Relaxed structures from a DFT study of Cd on Pt's site at the coherent twin boundary on (111) in Pt (Fm-3m)

They can include metastable forms and reference structures, such as a clean host or a free molecule. Learned potentials proposed many of the starting structures, and made any amorphous part.

A guest at one site (CdPt191), relaxed in r2SCAN:
192
Lattice="8.3613 -4.8274 0 0 9.6548 0 0 0 36.4897" pbc="T T T"
Pt 5.574 -3.218 2.231
Pt 1.396 -0.805 2.232
Pt 4.178 -0.805 2.232
Pt 6.959 -0.8 2.225
Pt 0.001 1.612 2.232
Pt 2.787 1.609 2.239
Pt 5.573 1.612 2.232
Pt 1.392 4.02 2.232
Pt 4.182 4.02 2.232
Pt 6.976 4.028 2.225
Pt 0 6.437 2.231
Pt 2.787 6.427 2.225
Pt 6.972 -4.018 4.507
Pt 5.568 -1.608 4.507
Pt 8.346 -1.6 4.49
Pt 1.395 0.805 4.514
Pt 4.18 0.805 4.514
Pt 6.964 0.809 4.507
Pt 2.787 3.217 4.514
Pt 5.589 3.227 4.49
Pt 1.392 5.626 4.507
Pt 4.183 5.626 4.507
Pt 0.006 8.047 4.507
Pt 2.787 8.028 4.49
Pt 4.18 -2.411 6.778
Pt 6.97 -2.415 6.778
Pt 0.001 0.001 6.785
Pt 2.787 -0.007 6.777
Pt 5.573 0.001 6.785
Pt 1.387 2.417 6.777
Pt 4.187 2.417 6.777
Pt 6.965 2.413 6.778
Pt 0.002 4.826 6.778
Pt 2.787 4.826 6.785
Pt 5.572 4.826 6.778
Pt 1.394 7.244 6.778
Pt 5.574 -3.218 9.085
Pt 8.342 -3.217 9.085
Pt 4.189 -0.822 9.085
Pt 6.967 -0.804 9.085
Cd 2.787 1.609 9.085
Pt 5.593 1.61 9.085
Pt 1.383 4.039 9.085
Pt 4.191 4.039 9.085
Pt 6.968 4.023 9.085
Pt 0 6.437 9.085
Pt 2.787 6.436 9.085
Pt 1.385 8.833 9.085
Pt 4.18 -2.411 11.392
Pt 6.97 -2.415 11.392
Pt 0.001 0.001 11.386
Pt 2.787 -0.007 11.394
Pt 5.573 0.001 11.386
Pt 1.387 2.417 11.394
Pt 4.187 2.417 11.394
Pt 6.965 2.413 11.392
Pt 0.002 4.826 11.392
Pt 2.787 4.826 11.386
Pt 5.572 4.826 11.392
Pt 1.394 7.244 11.392
Pt 6.972 -4.018 13.664
Pt 5.568 -1.608 13.664
Pt 8.346 -1.6 13.681
Pt 1.395 0.805 13.657
Pt 4.18 0.805 13.657
Pt 6.964 0.809 13.664
Pt 2.787 3.217 13.657
Pt 5.589 3.227 13.681
Pt 1.392 5.626 13.664
Pt 4.183 5.626 13.664
Pt 0.006 8.047 13.664
Pt 2.787 8.028 13.681
Pt 5.574 -3.218 15.94
Pt 1.396 -0.805 15.939
Pt 4.178 -0.805 15.939
Pt 6.959 -0.8 15.946
Pt 0.001 1.612 15.939
Pt 2.787 1.609 15.932
Pt 5.573 1.612 15.939
Pt 1.392 4.02 15.939
Pt 4.182 4.02 15.939
Pt 6.976 4.028 15.946
Pt 0 6.437 15.94
Pt 2.787 6.427 15.946
Pt 4.181 -2.413 18.216
Pt 6.968 -2.414 18.216
Pt 0 0 18.213
Pt 2.787 0 18.212
Pt 5.574 0 18.213
Pt 1.394 2.413 18.212
Pt 4.18 2.413 18.212
Pt 6.968 2.413 18.216
Pt 0.001 4.828 18.216
Pt 2.787 4.827 18.213
Pt 5.574 4.828 18.216
Pt 1.393 7.242 18.216
Pt 6.967 -4.023 20.49
Pt 2.787 -1.609 20.489
Pt 5.575 -1.609 20.49
Pt 1.393 0.804 20.485
Pt 4.181 0.804 20.485
Pt 6.968 0.804 20.49
Pt 0 3.218 20.489
Pt 2.787 3.219 20.485
Pt 5.574 3.218 20.489
Pt 1.394 5.632 20.49
Pt 4.181 5.632 20.49
Pt 0 8.046 20.49
Pt 5.574 -3.218 22.763
Pt 1.393 -0.804 22.76
Pt 4.181 -0.804 22.76
Pt 6.968 -0.805 22.762
Pt 0.001 1.609 22.76
Pt 2.787 1.609 22.759
Pt 5.573 1.609 22.76
Pt 1.394 4.022 22.76
Pt 4.18 4.022 22.76
Pt 6.967 4.022 22.762
Pt 0 6.437 22.763
Pt 2.787 6.437 22.762
Pt 4.181 -2.413 25.031
Pt 6.968 -2.414 25.031
Pt 0 0 25.03
Pt 2.787 0 25.03
Pt 5.574 0 25.03
Pt 1.394 2.414 25.03
Pt 4.18 2.414 25.03
Pt 6.967 2.413 25.031
Pt 0 4.827 25.031
Pt 2.787 4.827 25.03
Pt 5.574 4.827 25.031
Pt 1.393 7.242 25.031
Pt 6.968 -4.023 27.33
Pt 2.787 -1.609 27.33
Pt 5.574 -1.609 27.33
Pt 1.393 0.805 27.33
Pt 4.181 0.805 27.33
Pt 6.968 0.805 27.33
Pt 0 3.218 27.33
Pt 2.787 3.218 27.33
Pt 5.574 3.218 27.33
Pt 1.393 5.632 27.33
Pt 4.181 5.632 27.33
Pt 0 8.046 27.33
Pt 4.181 -2.413 29.629
Pt 6.968 -2.414 29.629
Pt 0 0 29.63
Pt 2.787 0 29.63
Pt 5.574 0 29.63
Pt 1.394 2.414 29.63
Pt 4.18 2.414 29.63
Pt 6.967 2.413 29.629
Pt 0 4.827 29.629
Pt 2.787 4.827 29.63
Pt 5.574 4.827 29.629
Pt 1.393 7.242 29.629
Pt 5.574 -3.218 31.897
Pt 1.393 -0.804 31.9
Pt 4.181 -0.804 31.9
Pt 6.968 -0.805 31.898
Pt 0.001 1.609 31.9
Pt 2.787 1.609 31.902
Pt 5.573 1.609 31.9
Pt 1.394 4.022 31.9
Pt 4.18 4.022 31.9
Pt 6.967 4.022 31.898
Pt 0 6.437 31.897
Pt 2.787 6.437 31.898
Pt 6.967 -4.023 34.17
Pt 2.787 -1.609 34.171
Pt 5.575 -1.609 34.17
Pt 1.393 0.804 34.175
Pt 4.181 0.804 34.175
Pt 6.968 0.804 34.17
Pt 0 3.218 34.171
Pt 2.787 3.219 34.175
Pt 5.574 3.218 34.171
Pt 1.394 5.632 34.17
Pt 4.181 5.632 34.17
Pt 0 8.046 34.17
Pt 4.181 -2.413 36.444
Pt 6.968 -2.414 36.444
Pt 0 0 36.447
Pt 2.787 0 36.448
Pt 5.574 0 36.447
Pt 1.394 2.413 36.448
Pt 4.18 2.413 36.448
Pt 6.968 2.413 36.444
Pt 0.001 4.828 36.444
Pt 2.787 4.827 36.447
Pt 5.574 4.828 36.444
Pt 1.393 7.242 36.444

A guest at one site (CdPt191), relaxed in r2SCAN:
192
Lattice="8.3613 -4.8274 0 0 9.6548 0 0 0 36.4897" pbc="T T T"
Pt 5.56 -3.21 2.218
Pt 1.393 -0.804 2.244
Pt 4.177 -0.8 2.232
Pt 6.966 -0.81 2.232
Pt 0 1.608 2.244
Pt 2.801 1.617 2.218
Pt 5.58 1.61 2.232
Pt 1.395 4.017 2.232
Pt 4.184 4.027 2.232
Pt 6.968 4.023 2.244
Pt 0 6.42 2.218
Pt 2.782 6.438 2.232
Pt 6.965 -4.022 4.51
Pt 2.789 -1.61 4.514
Pt 5.58 -1.612 4.506
Pt 1.396 0.806 4.51
Pt 4.175 0.801 4.506
Pt 6.967 0.812 4.506
Pt 0 3.221 4.514
Pt 2.781 3.215 4.506
Pt 5.572 3.217 4.514
Pt 1.394 5.639 4.506
Pt 4.186 5.628 4.506
Pt 0 8.043 4.51
Pt 4.185 -2.416 6.778
Pt 6.964 -2.403 6.785
Cd 0 0 6.826
Pt 2.798 -0.002 6.785
Pt 5.574 0 6.775
Pt 1.397 2.424 6.785
Pt 4.177 2.411 6.778
Pt 6.96 2.405 6.785
Pt 0 4.832 6.778
Pt 2.787 4.827 6.775
Pt 5.563 4.825 6.785
Pt 1.401 7.233 6.785
Pt 5.581 -3.222 9.084
Pt 1.421 -0.821 9.111
Pt 4.187 -0.806 9.084
Pt 6.966 -0.799 9.084
Pt 0 1.641 9.111
Pt 2.78 1.605 9.084
Pt 5.57 1.604 9.084
Pt 1.396 4.029 9.084
Pt 4.175 4.022 9.084
Pt 6.94 4.007 9.111
Pt 0 6.444 9.084
Pt 2.791 6.432 9.084
Pt 4.172 -2.409 11.386
Pt 6.959 -2.416 11.399
Pt 0 0 11.388
Pt 2.79 0.009 11.399
Pt 5.574 0 11.39
Pt 1.403 2.412 11.399
Pt 4.189 2.419 11.386
Pt 6.974 2.407 11.399
Pt 0 4.817 11.386
Pt 2.787 4.827 11.39
Pt 5.571 4.836 11.399
Pt 1.387 7.234 11.399
Pt 6.968 -4.023 13.666
Pt 2.785 -1.608 13.663
Pt 5.57 -1.608 13.664
Pt 1.393 0.804 13.666
Pt 4.183 0.808 13.664
Pt 6.969 0.8 13.664
Pt 0 3.216 13.663
Pt 2.792 3.219 13.664
Pt 5.576 3.219 13.663
Pt 1.392 5.628 13.664
Pt 4.178 5.635 13.664
Pt 0 8.046 13.666
Pt 5.573 -3.218 15.938
Pt 1.394 -0.805 15.937
Pt 4.18 -0.804 15.936
Pt 6.968 -0.805 15.936
Pt 0 1.609 15.937
Pt 2.788 1.61 15.938
Pt 5.575 1.609 15.936
Pt 1.394 4.022 15.936
Pt 4.181 4.023 15.936
Pt 6.968 4.023 15.937
Pt 0 6.435 15.938
Pt 2.786 6.437 15.936
Pt 4.181 -2.414 18.212
Pt 6.968 -2.414 18.211
Pt 0 0 18.212
Pt 2.787 0 18.211
Pt 5.574 0 18.212
Pt 1.393 2.414 18.211
Pt 4.181 2.414 18.212
Pt 6.968 2.414 18.211
Pt 0 4.827 18.212
Pt 2.787 4.827 18.212
Pt 5.574 4.827 18.211
Pt 1.394 7.241 18.211
Pt 6.968 -4.023 20.486
Pt 2.787 -1.609 20.486
Pt 5.575 -1.609 20.486
Pt 1.393 0.804 20.486
Pt 4.18 0.804 20.486
Pt 6.968 0.805 20.486
Pt 0 3.218 20.486
Pt 2.787 3.218 20.486
Pt 5.574 3.218 20.486
Pt 1.394 5.632 20.486
Pt 4.181 5.632 20.486
Pt 0 8.046 20.486
Pt 5.574 -3.218 22.759
Pt 1.394 -0.805 22.759
Pt 4.18 -0.804 22.759
Pt 6.968 -0.805 22.759
Pt 0 1.609 22.759
Pt 2.787 1.609 22.759
Pt 5.574 1.609 22.759
Pt 1.394 4.023 22.759
Pt 4.181 4.023 22.759
Pt 6.968 4.023 22.759
Pt 0 6.436 22.759
Pt 2.787 6.437 22.759
Pt 4.18 -2.414 25.028
Pt 6.968 -2.414 25.029
Pt 0 0 25.03
Pt 2.787 0 25.029
Pt 5.574 0 25.028
Pt 1.393 2.413 25.029
Pt 4.181 2.414 25.028
Pt 6.968 2.414 25.029
Pt 0 4.827 25.028
Pt 2.787 4.827 25.028
Pt 5.575 4.827 25.029
Pt 1.393 7.241 25.029
Pt 6.967 -4.023 27.33
Pt 2.787 -1.609 27.329
Pt 5.574 -1.609 27.328
Pt 1.394 0.805 27.33
Pt 4.181 0.805 27.328
Pt 6.968 0.804 27.328
Pt 0 3.218 27.329
Pt 2.787 3.218 27.328
Pt 5.574 3.218 27.329
Pt 1.393 5.632 27.328
Pt 4.18 5.632 27.328
Pt 0 8.045 27.33
Pt 4.182 -2.414 29.627
Pt 6.969 -2.414 29.629
Pt 0 0 29.632
Pt 2.786 -0.001 29.629
Pt 5.574 0 29.626
Pt 1.393 2.414 29.629
Pt 4.179 2.413 29.627
Pt 6.967 2.415 29.629
Pt 0 4.829 29.627
Pt 2.787 4.827 29.626
Pt 5.575 4.827 29.629
Pt 1.394 7.242 29.629
Pt 5.575 -3.218 31.898
Pt 1.394 -0.805 31.903
Pt 4.181 -0.805 31.896
Pt 6.968 -0.804 31.896
Pt 0 1.61 31.903
Pt 2.787 1.609 31.898
Pt 5.574 1.609 31.896
Pt 1.393 4.023 31.896
Pt 4.18 4.022 31.896
Pt 6.967 4.023 31.903
Pt 0 6.437 31.898
Pt 2.788 6.436 31.896
Pt 6.968 -4.023 34.174
Pt 2.788 -1.61 34.172
Pt 5.575 -1.609 34.169
Pt 1.393 0.804 34.174
Pt 4.18 0.804 34.169
Pt 6.967 0.805 34.169
Pt 0 3.219 34.172
Pt 2.786 3.218 34.169
Pt 5.573 3.218 34.172
Pt 1.394 5.633 34.169
Pt 4.181 5.631 34.169
Pt 0 8.046 34.174
Pt 4.174 -2.41 36.439
Pt 6.967 -2.416 36.447
Pt 2.785 0.002 36.447
Pt 5.574 0 36.445
Pt 1.395 2.411 36.447
Pt 4.188 2.418 36.439
Pt 6.971 2.414 36.447
Pt 0 4.819 36.439
Pt 2.787 4.827 36.445
Pt 5.576 4.83 36.447
Pt 1.391 7.242 36.447
Pt 0 0 36.457

A guest at one site (CdPt191), relaxed in r2SCAN:
192
Lattice="8.3613 -4.8274 0 0 9.6548 0 0 0 36.4897" pbc="T T T"
Pt 5.577 -3.22 2.235
Pt 8.354 -3.214 2.224
Pt 4.181 -0.805 2.24
Pt 6.971 -0.806 2.235
Pt 2.795 1.614 2.224
Pt 5.572 1.607 2.235
Pt 1.394 4.023 2.24
Pt 4.178 4.022 2.235
Pt 6.967 4.023 2.24
Pt -0.001 6.44 2.235
Pt 2.788 6.44 2.235
Pt 1.394 8.841 2.224
Pt 5.573 -1.609 4.514
Pt 8.356 -1.601 4.513
Cd 1.394 0.805 4.511
Pt 4.191 0.805 4.513
Pt 6.968 0.805 4.514
Pt 2.793 3.227 4.513
Pt 5.575 3.219 4.514
Pt 8.357 3.209 4.513
Pt 1.394 5.631 4.514
Pt 4.181 5.632 4.514
Pt 6.958 5.632 4.513
Pt 2.792 8.037 4.513
Pt 6.966 -2.413 6.784
Pt 2.793 -0.004 6.798
Pt 5.571 0.003 6.789
Pt 8.36 -0.005 6.789
Pt 1.394 2.421 6.798
Pt 4.182 2.415 6.784
Pt 6.972 2.415 6.789
Pt 2.788 4.823 6.789
Pt 5.578 4.831 6.789
Pt 8.355 4.824 6.798
Pt 1.394 7.239 6.784
Pt 4.176 7.243 6.789
Pt 1.394 -0.801 9.083
Pt 4.207 -0.82 9.109
Pt 6.982 -0.807 9.092
Pt 0.003 1.607 9.083
Pt 2.784 1.607 9.083
Pt 5.565 1.598 9.092
Pt 8.356 1.622 9.092
Pt 4.167 4.021 9.092
Pt 6.941 4.007 9.109
Pt 1.394 4.054 9.109
Pt 2.792 6.45 9.092
Pt 5.583 6.425 9.092
Pt 4.184 -2.416 11.4
Pt 6.97 -2.415 11.392
Pt 0 0 11.386
Pt 2.787 0 11.386
Pt 5.578 -0.001 11.4
Pt 1.394 2.414 11.386
Pt 4.178 2.412 11.392
Pt 6.965 2.411 11.4
Pt -0.001 4.831 11.4
Pt 2.788 4.831 11.4
Pt 5.571 4.826 11.4
Pt 1.394 7.244 11.392
Pt 6.969 -4.023 13.662
Pt 2.787 -1.608 13.662
Pt 5.576 -1.61 13.667
Pt 1.394 0.805 13.658
Pt 4.179 0.804 13.662
Pt 6.968 0.805 13.665
Pt 0.001 3.217 13.662
Pt 2.786 3.217 13.662
Pt 5.573 3.217 13.667
Pt 1.394 5.634 13.667
Pt 4.181 5.632 13.665
Pt 0 8.047 13.662
Pt 5.574 -3.218 15.937
Pt 1.394 -0.804 15.935
Pt 4.18 -0.804 15.936
Pt 6.968 -0.805 15.937
Pt 0 1.609 15.935
Pt 2.787 1.609 15.935
Pt 5.574 1.609 15.937
Pt 1.394 4.022 15.936
Pt 4.181 4.023 15.937
Pt 6.969 4.023 15.936
Pt 0 6.437 15.937
Pt 2.787 6.437 15.937
Pt 4.18 -2.414 18.211
Pt 6.968 -2.414 18.211
Pt 0 0 18.21
Pt 2.787 0 18.21
Pt 5.574 0 18.211
Pt 1.394 2.413 18.21
Pt 4.18 2.414 18.211
Pt 6.968 2.414 18.211
Pt 0 4.827 18.211
Pt 2.787 4.827 18.211
Pt 5.574 4.827 18.211
Pt 1.394 7.241 18.211
Pt 6.968 -4.023 20.485
Pt 2.787 -1.609 20.485
Pt 5.575 -1.609 20.485
Pt 1.394 0.805 20.485
Pt 4.181 0.804 20.485
Pt 6.968 0.805 20.485
Pt 0 3.218 20.485
Pt 2.787 3.218 20.485
Pt 5.574 3.218 20.485
Pt 1.394 5.632 20.485
Pt 4.181 5.632 20.485
Pt 0 8.046 20.485
Pt 5.574 -3.218 22.758
Pt 1.394 -0.804 22.758
Pt 4.181 -0.805 22.758
Pt 6.968 -0.805 22.758
Pt 0 1.609 22.758
Pt 2.787 1.609 22.758
Pt 5.574 1.609 22.758
Pt 1.394 4.023 22.758
Pt 4.18 4.023 22.758
Pt 6.968 4.023 22.758
Pt 0 6.437 22.758
Pt 2.787 6.437 22.758
Pt 4.181 -2.414 25.027
Pt 6.968 -2.414 25.028
Pt 0 0 25.028
Pt 2.787 0 25.028
Pt 5.574 0 25.027
Pt 1.394 2.414 25.028
Pt 4.18 2.413 25.028
Pt 6.968 2.414 25.027
Pt 0 4.827 25.027
Pt 2.787 4.827 25.027
Pt 5.574 4.827 25.027
Pt 1.394 7.242 25.028
Pt 6.968 -4.023 27.328
Pt 2.787 -1.609 27.328
Pt 5.575 -1.61 27.326
Pt 1.394 0.805 27.329
Pt 4.18 0.804 27.328
Pt 6.968 0.805 27.325
Pt 0.001 3.218 27.328
Pt 2.786 3.218 27.328
Pt 5.573 3.218 27.326
Pt 1.394 5.633 27.326
Pt 4.181 5.632 27.325
Pt 0 8.046 27.328
Pt 4.181 -2.414 29.625
Pt 6.968 -2.414 29.627
Pt 0 0 29.63
Pt 2.788 0 29.63
Pt 5.574 0 29.625
Pt 1.394 2.414 29.63
Pt 4.181 2.414 29.627
Pt 6.967 2.414 29.625
Pt 0 4.828 29.625
Pt 2.787 4.828 29.625
Pt 5.574 4.827 29.625
Pt 1.394 7.241 29.627
Pt 5.574 -3.219 31.895
Pt 1.394 -0.804 31.898
Pt 4.181 -0.805 31.897
Pt 6.968 -0.804 31.895
Pt 0 1.609 31.898
Pt 2.787 1.609 31.898
Pt 5.574 1.609 31.895
Pt 1.394 4.023 31.897
Pt 4.18 4.023 31.895
Pt 6.968 4.023 31.897
Pt -0.001 6.437 31.895
Pt 2.788 6.437 31.895
Pt 6.969 -4.02 34.17
Pt 5.566 -1.605 34.163
Pt 8.36 -1.611 34.17
Pt 1.394 0.805 34.176
Pt 4.179 0.807 34.17
Pt 6.968 0.805 34.17
Pt 2.789 3.216 34.17
Pt 5.582 3.223 34.163
Pt 1.394 5.623 34.163
Pt 4.181 5.632 34.17
Pt 0.003 8.046 34.17
Pt 2.784 8.046 34.17
Pt 6.951 -2.404 36.43
Pt 5.57 0.005 36.447
Pt 8.359 -0.006 36.447
Pt 4.198 2.424 36.43
Pt 6.974 2.415 36.447
Pt 2.79 4.821 36.447
Pt 5.578 4.833 36.447
Pt 1.394 7.221 36.43
Pt 4.174 7.242 36.447
Pt 0 0 36.452
Pt 2.787 0 36.452
Pt 1.394 2.413 36.452

A guest at one site (CdPt191), relaxed in r2SCAN:
192
Lattice="8.3613 -4.8274 0 0 9.6548 0 0 0 36.4897" pbc="T T T"
Pt 5.574 -3.218 2.239
Pt 8.351 -3.218 2.239
Pt 4.185 -0.814 2.239
Pt 6.967 -0.804 2.239
Cd 2.787 1.609 2.237
Pt 5.584 1.609 2.239
Pt 1.388 4.032 2.239
Pt 4.186 4.032 2.239
Pt 6.968 4.023 2.239
Pt 0 6.437 2.239
Pt 2.787 6.436 2.239
Pt 1.389 8.841 2.239
Pt 6.971 -4.02 4.516
Pt 5.57 -1.607 4.516
Pt 8.36 -1.609 4.512
Pt 1.387 0.801 4.526
Pt 4.187 0.801 4.526
Pt 6.964 0.807 4.516
Pt 2.787 3.225 4.526
Pt 5.575 3.219 4.512
Pt 1.393 5.628 4.516
Pt 4.181 5.628 4.516
Pt 0.004 8.047 4.516
Pt 2.787 8.044 4.512
Pt 4.183 -2.409 6.789
Pt 6.971 -2.418 6.789
Pt 2.787 0 6.785
Pt 5.59 -0.009 6.806
Pt 1.394 2.414 6.785
Pt 4.181 2.414 6.785
Pt 6.964 2.409 6.789
Pt 0.006 4.827 6.789
Pt 2.787 4.845 6.806
Pt 5.569 4.827 6.789
Pt 8.346 4.818 6.806
Pt 1.391 7.246 6.789
Pt 5.574 -3.218 9.09
Pt 1.392 -0.802 9.092
Pt 4.182 -0.802 9.092
Pt 6.974 -0.808 9.097
Pt 0.001 1.607 9.092
Pt 2.787 1.609 9.085
Pt 5.573 1.607 9.092
Pt 1.396 4.023 9.092
Pt 4.178 4.023 9.092
Pt 6.961 4.019 9.097
Pt 0 6.437 9.09
Pt 2.787 6.444 9.097
Pt 4.181 -2.413 11.392
Pt 6.968 -2.414 11.392
Pt 0 0 11.393
Pt 2.787 0 11.39
Pt 5.574 0 11.393
Pt 1.394 2.414 11.39
Pt 4.18 2.414 11.39
Pt 6.967 2.413 11.392
Pt 0.001 4.827 11.392
Pt 2.787 4.827 11.393
Pt 5.574 4.827 11.392
Pt 1.393 7.242 11.392
Pt 6.968 -4.022 13.661
Pt 2.787 -1.609 13.661
Pt 5.573 -1.609 13.661
Pt 1.394 0.805 13.661
Pt 4.18 0.805 13.661
Pt 6.967 0.805 13.661
Pt 0 3.218 13.661
Pt 2.787 3.217 13.661
Pt 5.574 3.218 13.661
Pt 1.393 5.631 13.661
Pt 4.181 5.631 13.661
Pt 0.001 8.046 13.661
Pt 5.574 -3.218 15.933
Pt 1.394 -0.805 15.934
Pt 4.181 -0.805 15.934
Pt 6.968 -0.804 15.934
Pt 0 1.609 15.934
Pt 2.787 1.609 15.934
Pt 5.574 1.609 15.934
Pt 1.394 4.023 15.934
Pt 4.181 4.023 15.934
Pt 6.968 4.023 15.934
Pt 0 6.437 15.933
Pt 2.787 6.436 15.934
Pt 4.181 -2.414 18.209
Pt 6.968 -2.414 18.209
Pt 0 0 18.209
Pt 2.787 0 18.209
Pt 5.574 0 18.209
Pt 1.394 2.414 18.209
Pt 4.181 2.414 18.209
Pt 6.968 2.414 18.209
Pt 0 4.827 18.209
Pt 2.787 4.827 18.209
Pt 5.574 4.827 18.209
Pt 1.393 7.241 18.209
Pt 6.968 -4.023 20.483
Pt 2.787 -1.609 20.484
Pt 5.574 -1.609 20.483
Pt 1.394 0.805 20.484
Pt 4.181 0.805 20.484
Pt 6.968 0.804 20.483
Pt 0 3.218 20.484
Pt 2.787 3.218 20.484
Pt 5.574 3.218 20.484
Pt 1.394 5.632 20.483
Pt 4.181 5.632 20.483
Pt 0 8.046 20.483
Pt 5.574 -3.218 22.756
Pt 1.394 -0.804 22.757
Pt 4.181 -0.804 22.757
Pt 6.968 -0.805 22.756
Pt 0 1.609 22.757
Pt 2.787 1.609 22.758
Pt 5.574 1.609 22.757
Pt 1.394 4.023 22.757
Pt 4.181 4.023 22.757
Pt 6.968 4.023 22.756
Pt 0 6.437 22.756
Pt 2.787 6.437 22.756
Pt 4.18 -2.414 25.026
Pt 6.968 -2.413 25.026
Pt 0.001 0.001 25.027
Pt 2.787 0 25.029
Pt 5.573 0.001 25.027
Pt 1.394 2.413 25.029
Pt 4.18 2.413 25.029
Pt 6.968 2.414 25.026
Pt 0 4.827 25.026
Pt 2.787 4.826 25.027
Pt 5.574 4.827 25.026
Pt 1.394 7.241 25.026
Pt 6.968 -4.023 27.325
Pt 2.787 -1.609 27.326
Pt 5.574 -1.609 27.325
Pt 1.393 0.804 27.33
Pt 4.181 0.804 27.33
Pt 6.968 0.805 27.325
Pt 0 3.218 27.326
Pt 2.787 3.219 27.33
Pt 5.574 3.218 27.326
Pt 1.393 5.632 27.325
Pt 4.181 5.632 27.325
Pt 0 8.046 27.325
Pt 4.181 -2.413 29.625
Pt 6.968 -2.414 29.625
Pt 0 0 29.627
Pt 2.787 0 29.628
Pt 5.574 0 29.627
Pt 1.394 2.414 29.628
Pt 4.18 2.414 29.628
Pt 6.968 2.413 29.625
Pt 0.001 4.828 29.625
Pt 2.787 4.828 29.627
Pt 5.574 4.828 29.625
Pt 1.393 7.242 29.625
Pt 5.574 -3.218 31.897
Pt 1.396 -0.805 31.896
Pt 4.178 -0.805 31.896
Pt 6.96 -0.8 31.89
Pt 0.001 1.611 31.896
Pt 2.787 1.609 31.903
Pt 5.573 1.611 31.896
Pt 1.392 4.021 31.896
Pt 4.182 4.021 31.896
Pt 6.975 4.027 31.89
Pt 0 6.437 31.897
Pt 2.787 6.428 31.89
Pt 6.971 -4.018 34.172
Pt 5.568 -1.608 34.172
Pt 8.345 -1.6 34.155
Pt 1.394 0.805 34.177
Pt 4.18 0.805 34.177
Pt 6.964 0.809 34.172
Pt 2.787 3.218 34.177
Pt 5.591 3.228 34.155
Pt 1.391 5.626 34.172
Pt 4.183 5.626 34.172
Pt 0.006 8.046 34.172
Pt 2.787 8.027 34.155
Pt 4.181 -2.41 36.449
Pt 6.971 -2.416 36.449
Pt 2.787 -0.009 36.438
Pt 1.386 2.418 36.438
Pt 4.188 2.418 36.438
Pt 6.965 2.411 36.449
Pt 0.003 4.826 36.449
Pt 5.571 4.826 36.449
Pt 1.393 7.245 36.449
Pt -0.001 0 36.454
Pt 5.575 0 36.454
Pt 2.787 4.828 36.454
